Relaxed structures: P-4m2 AlInP2(100) [zincblende (110)] on R-3m Ba3Nb2O8(01-15)

6 cells of AlInP2(100) on 2 of Ba3Nb2O8(01-15), with [010] along [12-3-1]; the film is strained by +3.7% and −4.8% in the plane and +0.0% along its normal. The learned potential PET-MAD placed the film on the substrate, for up to three pairs of terminations. DFT then relaxed up to 6 Å on each side of the interface, with the rest of the substrate held and the rest of the film rigid, and the same atoms of each slab alone.

The strained slab of P-4m2 AlInP2(100) [zincblende (110)] alone (30 Al, 30 In and 60 P atoms), relaxed in r2SCAN+rVV10:
120
Lattice="3.003 11.2157 0 -12.0121 0 0 0 0 32" pbc="T T F"
P -7.138 1.65 6.788
P -0.632 3.519 6.788
P -6.138 5.388 6.788
P 0.368 7.258 6.788
P -5.137 9.127 6.788
P 1.37 10.996 6.788
Al -8.67 0.072 7.498
Al -2.163 1.941 7.497
Al -7.669 3.81 7.497
Al -1.162 5.68 7.498
Al -6.668 7.549 7.498
Al -0.161 9.419 7.497
In -5.821 1.099 8.918
In 0.686 2.969 8.918
In -4.82 4.838 8.918
In 1.686 6.707 8.919
In -3.819 8.577 8.918
In 2.688 10.446 8.918
P -10.276 0.647 9.097
P -3.769 2.516 9.097
P -9.275 4.386 9.097
P -2.768 6.255 9.097
P -8.274 8.124 9.097
P -1.767 9.994 9.097
P -7.211 1.66 11.013
P -0.704 3.529 11.013
P -6.21 5.399 11.013
P 0.297 7.268 11.013
P -5.209 9.137 11.013
P 1.298 11.007 11.013
Al -9.027 0.176 11.078
Al -2.52 2.046 11.078
Al -8.026 3.915 11.078
Al -1.52 5.784 11.078
Al -7.025 7.654 11.078
Al -0.519 9.523 11.078
P -10.256 0.633 13.049
In -5.803 1.079 13.049
P -3.749 2.503 13.049
In 0.704 2.948 13.049
P -9.255 4.372 13.049
In -4.802 4.817 13.049
P -2.748 6.241 13.049
In 1.705 6.687 13.049
P -8.254 8.111 13.049
In -3.801 8.556 13.049
P -1.747 9.98 13.049
In 2.706 10.425 13.049
Al -9.042 0.179 15.048
P -7.241 1.66 15.049
Al -2.535 2.049 15.048
P -0.735 3.529 15.049
Al -8.041 3.918 15.048
P -6.24 5.399 15.049
Al -1.534 5.787 15.048
P 0.266 7.268 15.049
Al -7.039 7.656 15.048
P -5.239 9.137 15.049
Al -0.533 9.526 15.048
P 1.267 11.007 15.049
P -10.256 0.633 17.047
In -5.803 1.079 17.048
P -3.749 2.503 17.047
In 0.704 2.948 17.048
P -9.255 4.372 17.047
In -4.802 4.817 17.048
P -2.748 6.241 17.047
In 1.705 6.687 17.048
P -8.254 8.111 17.047
In -3.801 8.556 17.048
P -1.747 9.98 17.047
In 2.706 10.425 17.048
Al -9.042 0.179 19.046
P -7.241 1.66 19.047
Al -2.535 2.049 19.046
P -0.735 3.529 19.047
Al -8.041 3.918 19.046
P -6.24 5.399 19.047
Al -1.534 5.787 19.046
P 0.266 7.268 19.047
Al -7.039 7.656 19.046
P -5.239 9.137 19.047
Al -0.533 9.526 19.046
P 1.267 11.007 19.047
In -5.789 1.056 21.01
In 0.717 2.925 21.01
In -4.788 4.794 21.01
In 1.718 6.664 21.01
In -3.787 8.533 21.01
In 2.719 10.402 21.01
P -10.234 0.607 21.06
P -3.727 2.476 21.06
P -9.233 4.345 21.06
P -2.726 6.214 21.06
P -8.232 8.084 21.06
P -1.725 9.953 21.06
P -7.22 1.663 23.044
P -0.714 3.532 23.044
P -6.219 5.402 23.044
P 0.287 7.271 23.044
P -5.218 9.14 23.044
P 1.288 11.01 23.044
Al -9.02 0.182 23.1
Al -2.513 2.051 23.1
Al -8.018 3.921 23.1
Al -1.512 5.79 23.1
Al -7.018 7.659 23.1
Al -0.511 9.528 23.1
In -5.407 0.916 24.579
In -10.913 2.785 24.579
In -4.406 4.654 24.579
In -9.912 6.524 24.579
In -3.405 8.393 24.579
In -8.911 10.262 24.579
P -10.076 0.552 25.188
P -3.569 2.421 25.188
P -9.075 4.291 25.188
P -2.568 6.16 25.188
P -8.074 8.029 25.188
P -1.567 9.899 25.188

The interface (30 Al, 36 Ba, 30 In, 24 Nb, 96 O and 60 P atoms), relaxed in r2SCAN+rVV10:
276
Lattice="3.003 11.2157 0 -12.0121 0 0 0 0 53.76" pbc="T T F"
O -6.566 1.07 7.445
O -0.56 1.07 7.445
O -7.44 4.499 7.632
O -1.434 4.499 7.632
O -10.309 4.221 7.896
O -4.303 4.221 7.896
O -9.269 9.28 8.09
O -3.263 9.28 8.09
Ba -8.689 2.288 8.541
Ba -2.683 2.288 8.541
Ba -8.937 6.523 8.504
Ba -2.931 6.523 8.504
Nb -5.92 4.66 8.634
Nb 0.086 4.66 8.634
Nb -9.028 11.062 8.657
Nb -3.022 11.062 8.657
Ba -5.906 9.059 8.823
Ba 0.101 9.059 8.823
O -5.793 6.502 8.967
O 0.213 6.502 8.967
O -10.26 0.112 9.242
O -4.254 0.112 9.242
O -7.255 0.196 10.011
O -1.249 0.196 10.011
O -6.266 3.798 10.243
O -0.26 3.798 10.243
O -7.633 8.283 10.684
O -1.627 8.283 10.684
O -9.116 5.455 10.763
O -3.11 5.455 10.763
O -4.702 8.54 11.029
O 1.304 8.54 11.029
O -9.087 2.377 11.283
O -3.081 2.377 11.283
Nb -9.04 8.651 11.842
Nb -3.034 8.651 11.842
Ba -6.037 1.906 11.946
Ba -0.031 1.906 11.946
Ba -6.021 6.319 11.928
Ba -0.015 6.319 11.928
Nb -9.019 4.097 12.008
Nb -3.013 4.097 12.008
Ba -6.06 10.879 11.967
Ba -0.054 10.879 11.967
O -8.807 10.375 12.483
O -2.801 10.375 12.483
O -10.517 4.31 13.068
O -7.501 4.31 13.068
O -4.511 4.31 13.068
O -1.495 4.31 13.068
O -9.009 7.5 13.275
O -3.003 7.5 13.275
O -6.006 9.221 13.911
O 0 9.221 13.911
O -10.517 1.195 14.118
O -7.501 1.195 14.118
O -4.511 1.195 14.118
O -1.495 1.195 14.118
O -6.006 6.311 14.711
O 0 6.311 14.711
Nb -9.009 1.472 15.153
Nb -3.003 1.472 15.153
Ba -6.006 3.65 15.232
Ba 0 3.65 15.232
Ba -9.009 10.37 15.243
Ba -3.003 10.37 15.243
Ba -9.009 5.875 15.254
Ba -3.003 5.875 15.254
Nb -6.006 8.054 15.333
Nb 0 8.054 15.333
O -9.009 3.214 15.775
O -3.003 3.214 15.775
O -7.514 8.33 16.369
O -4.498 8.33 16.369
O -1.508 8.33 16.369
O 1.508 8.33 16.369
O -9.009 0.304 16.575
O -3.003 0.304 16.575
O -6.006 2.025 17.212
O 0 2.025 17.212
O -10.504 5.215 17.418
O -7.514 5.215 17.418
O -4.498 5.215 17.418
O -1.508 5.215 17.418
O -9.009 10.332 18.012
O -3.003 10.332 18.012
Ba -9.009 3.175 18.544
Ba -3.003 3.175 18.544
Nb -6.006 5.492 18.454
Nb 0 5.492 18.454
Ba -9.009 7.67 18.532
Ba -3.003 7.67 18.532
Nb -6.006 0.858 18.633
Nb 0 0.858 18.633
Ba -6.006 9.896 18.555
Ba 0 9.896 18.555
O -6.006 7.234 19.076
O 0 7.234 19.076
O -10.504 1.135 19.669
O -7.514 1.135 19.669
O -4.498 1.135 19.669
O -1.508 1.135 19.669
O -6.006 4.325 19.875
O 0 4.325 19.875
O -9.009 6.046 20.512
O -3.003 6.046 20.512
O -7.501 9.236 20.719
O -4.511 9.236 20.719
O -1.495 9.236 20.719
O 1.495 9.236 20.719
O -9.086 3.143 21.287
O -3.029 3.158 21.375
Ba -8.966 0.437 21.817
Ba -0.019 2.674 21.799
Ba -6.038 7.156 21.783
Ba 0.02 7.168 21.798
Nb -8.999 9.435 21.795
Nb -3.007 9.423 21.804
Ba -2.941 0.384 21.871
Ba -6 2.698 21.854
Nb -9.021 4.883 21.927
Nb -3.018 4.923 21.968
O 2.824 11.188 22.445
O -3.28 11.165 22.482
O -7.399 4.965 22.814
O -10.556 5.158 22.935
O -3.176 7.926 22.87
O -9.055 7.963 22.902
O -1.49 5.149 22.994
O -4.512 5.199 23.023
O -1.038 9.829 23.59
O -6.759 9.933 23.59
O -10.457 2.313 23.947
O -1.531 2.098 24.227
O -7.421 2.204 24.244
O -4.452 2.369 24.168
O -6.414 7.151 24.582
O -0.014 7.261 24.629
O 1.564 9.608 24.931
Ba -0.006 4.469 24.977
Ba -6.051 4.602 25.03
Nb -6.148 8.925 25.001
Nb -0.179 9.059 25.03
Nb -9.014 2.687 25.052
Ba -5.934 0.134 25.229
Ba -11.715 0.226 25.227
Ba -3.018 6.974 25.191
O -4.366 9.202 25.236
Nb -3.014 2.306 25.289
Ba -9.245 7.188 25.31
O -8.954 4.467 25.542
O -2.822 3.998 26.137
O -3.426 0.692 26.188
O -1.522 8.893 26.397
O -7.35 9.385 26.38
O -9.408 1.575 26.47
P -5.342 7.062 27.945
P -0.76 1.799 27.975
P -6.387 3.254 27.997
P 0.052 5.597 27.965
P 1.35 9.141 28.018
P -4.336 10.806 28.138
In -2.671 0.212 28.209
In -1.881 4.024 28.225
In -0.806 7.966 28.276
In -6.342 9.366 28.331
In -8.406 1.792 28.387
In -7.17 5.522 28.596
P -4.374 0.753 30.019
Al 0.27 1.279 30.035
Al -5.23 2.971 30.042
Al 1.19 5.02 29.983
Al -4.243 6.78 30.035
P -9.96 2.776 30.074
P -3.476 4.528 30.074
P -8.953 6.445 30.059
P -2.455 8.293 30.116
Al 2.304 8.743 30.095
P -7.912 10.223 30.093
Al -3.232 10.534 30.135
In -2.989 0.216 32.078
P -0.935 1.639 32.074
In -8.513 2.142 32.077
P -6.422 3.513 32.061
In -1.999 3.948 32.073
P 0.061 5.372 32.067
In -7.491 5.834 32.098
P -5.441 7.271 32.062
In -0.992 7.675 32.09
P 1.06 9.108 32.096
In -6.475 9.605 32.091
P -4.437 11.044 32.119
P -4.427 0.82 34.081
Al 0.279 1.209 34.08
P -9.933 2.69 34.081
Al -5.226 3.078 34.08
P -3.426 4.559 34.081
Al 1.28 4.947 34.08
P -8.932 6.428 34.081
Al -4.225 6.817 34.08
P -2.425 8.297 34.081
Al 2.281 8.686 34.08
P -7.931 10.167 34.081
Al -3.224 10.555 34.08
In -2.988 0.239 36.08
P -0.935 1.663 36.079
In -8.494 2.108 36.08
P -6.441 3.532 36.079
In -1.987 3.978 36.08
P 0.066 5.402 36.079
In -7.493 5.847 36.08
P -5.44 7.271 36.079
In -0.986 7.716 36.08
P 1.067 9.14 36.079
In -6.492 9.586 36.08
P -4.439 11.009 36.079
P -4.427 0.82 38.079
Al 0.279 1.209 38.078
P -9.933 2.69 38.079
Al -5.226 3.078 38.078
P -3.426 4.559 38.079
Al 1.28 4.947 38.078
P -8.932 6.428 38.079
Al -4.225 6.817 38.078
P -2.425 8.297 38.079
Al 2.281 8.686 38.078
P -7.931 10.167 38.079
Al -3.224 10.555 38.078
In -2.988 0.239 40.078
P -0.935 1.663 40.077
In -8.494 2.108 40.078
P -6.441 3.532 40.077
In -1.987 3.978 40.078
P 0.066 5.402 40.077
In -7.493 5.847 40.078
P -5.44 7.271 40.077
In -0.986 7.716 40.078
P 1.067 9.14 40.077
In -6.492 9.586 40.078
P -4.439 11.009 40.077
Al 0.298 1.212 42.047
Al -5.207 3.081 42.047
Al 1.3 4.95 42.047
Al -4.206 6.82 42.047
Al 2.301 8.689 42.047
Al -3.205 10.558 42.047
P -4.399 0.826 42.106
P -9.905 2.696 42.106
P -3.398 4.565 42.106
P -8.904 6.434 42.106
P -2.397 8.303 42.106
P -7.903 10.173 42.106
P -0.958 1.678 44.018
P -6.464 3.547 44.018
P 0.043 5.416 44.018
P -5.463 7.286 44.018
P 1.044 9.155 44.018
P -4.462 11.024 44.018
In -3.003 0.262 44.196
In -8.508 2.132 44.196
In -2.002 4.001 44.196
In -7.507 5.87 44.196
In -1.001 7.739 44.196
In -6.506 9.609 44.196
Al -11.364 1.108 45.616
Al -4.858 2.978 45.616
Al -10.363 4.847 45.616
Al -3.857 6.716 45.616
Al -9.362 8.585 45.616
Al -2.856 10.455 45.616
P -4.33 0.816 46.314
P -9.836 2.686 46.314
P -3.33 4.555 46.314
P -8.835 6.424 46.314
P -2.328 8.293 46.314
P -7.834 10.163 46.314

The strained slab of P-4m2 AlInP2(100) [zincblende (110)] alone (30 Al, 30 In and 60 P atoms), relaxed in r2SCAN+rVV10:
120
Lattice="3.003 11.2157 0 -12.0121 0 0 0 0 32" pbc="T T F"
P -0.749 1.594 6.804
P -6.255 3.463 6.804
P 0.252 5.332 6.804
P -5.254 7.202 6.804
P 1.253 9.071 6.804
P -4.253 10.94 6.804
In -2.597 0.092 7.396
In -8.102 1.962 7.396
In -1.596 3.831 7.396
In -7.102 5.7 7.396
In -0.595 7.569 7.396
In -6.1 9.439 7.396
P -4.404 0.832 8.948
Al 0.292 1.219 8.893
P -9.91 2.701 8.948
Al -5.213 3.089 8.893
P -3.403 4.57 8.948
Al 1.293 4.958 8.893
P -8.909 6.44 8.948
Al -4.212 6.827 8.893
P -2.402 8.309 8.948
Al 2.294 8.697 8.893
P -7.908 10.178 8.948
Al -3.211 10.566 8.893
P -0.903 1.648 10.944
P -6.409 3.518 10.944
P 0.098 5.387 10.944
P -5.408 7.256 10.944
P 1.099 9.126 10.944
P -4.407 10.995 10.944
In -2.967 0.228 10.976
In -8.473 2.098 10.976
In -1.966 3.967 10.976
In -7.472 5.836 10.976
In -0.965 7.705 10.976
In -6.471 9.575 10.976
P -4.414 0.828 12.956
Al 0.292 1.216 12.955
P -9.92 2.697 12.956
Al -5.213 3.085 12.955
P -3.413 4.566 12.956
Al 1.293 4.955 12.955
P -8.919 6.435 12.956
Al -4.212 6.824 12.955
P -2.412 8.305 12.956
Al 2.294 8.693 12.955
P -7.918 10.174 12.956
Al -3.212 10.562 12.955
In -2.976 0.246 14.955
P -0.922 1.67 14.954
In -8.481 2.116 14.955
P -6.428 3.539 14.954
In -1.975 3.985 14.955
P 0.079 5.409 14.954
In -7.48 5.854 14.955
P -5.427 7.278 14.954
In -0.974 7.724 14.955
P 1.08 9.147 14.954
In -6.479 9.593 14.955
P -4.426 11.017 14.954
P -4.414 0.828 16.954
Al 0.292 1.216 16.954
P -9.92 2.697 16.954
Al -5.213 3.085 16.954
P -3.413 4.566 16.954
Al 1.293 4.955 16.954
P -8.919 6.435 16.954
Al -4.212 6.824 16.954
P -2.412 8.305 16.954
Al 2.294 8.693 16.954
P -7.918 10.174 16.954
Al -3.212 10.562 16.954
In -2.976 0.246 18.953
P -0.922 1.67 18.953
In -8.481 2.116 18.953
P -6.428 3.539 18.953
In -1.975 3.985 18.953
P 0.079 5.409 18.953
In -7.48 5.854 18.953
P -5.427 7.278 18.953
In -0.974 7.724 18.953
P 1.08 9.147 18.953
In -6.479 9.593 18.953
P -4.426 11.017 18.953
Al 0.311 1.219 20.922
Al -5.194 3.088 20.922
Al 1.312 4.958 20.922
Al -4.193 6.827 20.922
Al 2.313 8.696 20.922
Al -3.192 10.566 20.922
P -4.387 0.833 20.981
P -9.892 2.703 20.981
P -3.385 4.572 20.981
P -8.891 6.441 20.981
P -2.385 8.31 20.981
P -7.89 10.18 20.981
P -0.945 1.685 22.893
P -6.451 3.554 22.893
P 0.056 5.423 22.893
P -5.45 7.293 22.893
P 1.057 9.162 22.893
P -4.449 11.031 22.893
In -2.99 0.269 23.071
In -8.495 2.139 23.071
In -1.989 4.008 23.071
In -7.494 5.877 23.071
In -0.988 7.747 23.071
In -6.494 9.616 23.071
Al -11.352 1.115 24.491
Al -4.845 2.985 24.491
Al -10.351 4.854 24.491
Al -3.844 6.723 24.491
Al -9.35 8.593 24.491
Al -2.843 10.462 24.491
P -4.318 0.823 25.189
P -9.823 2.693 25.189
P -3.317 4.562 25.189
P -8.822 6.431 25.189
P -2.316 8.301 25.189
P -7.821 10.17 25.189
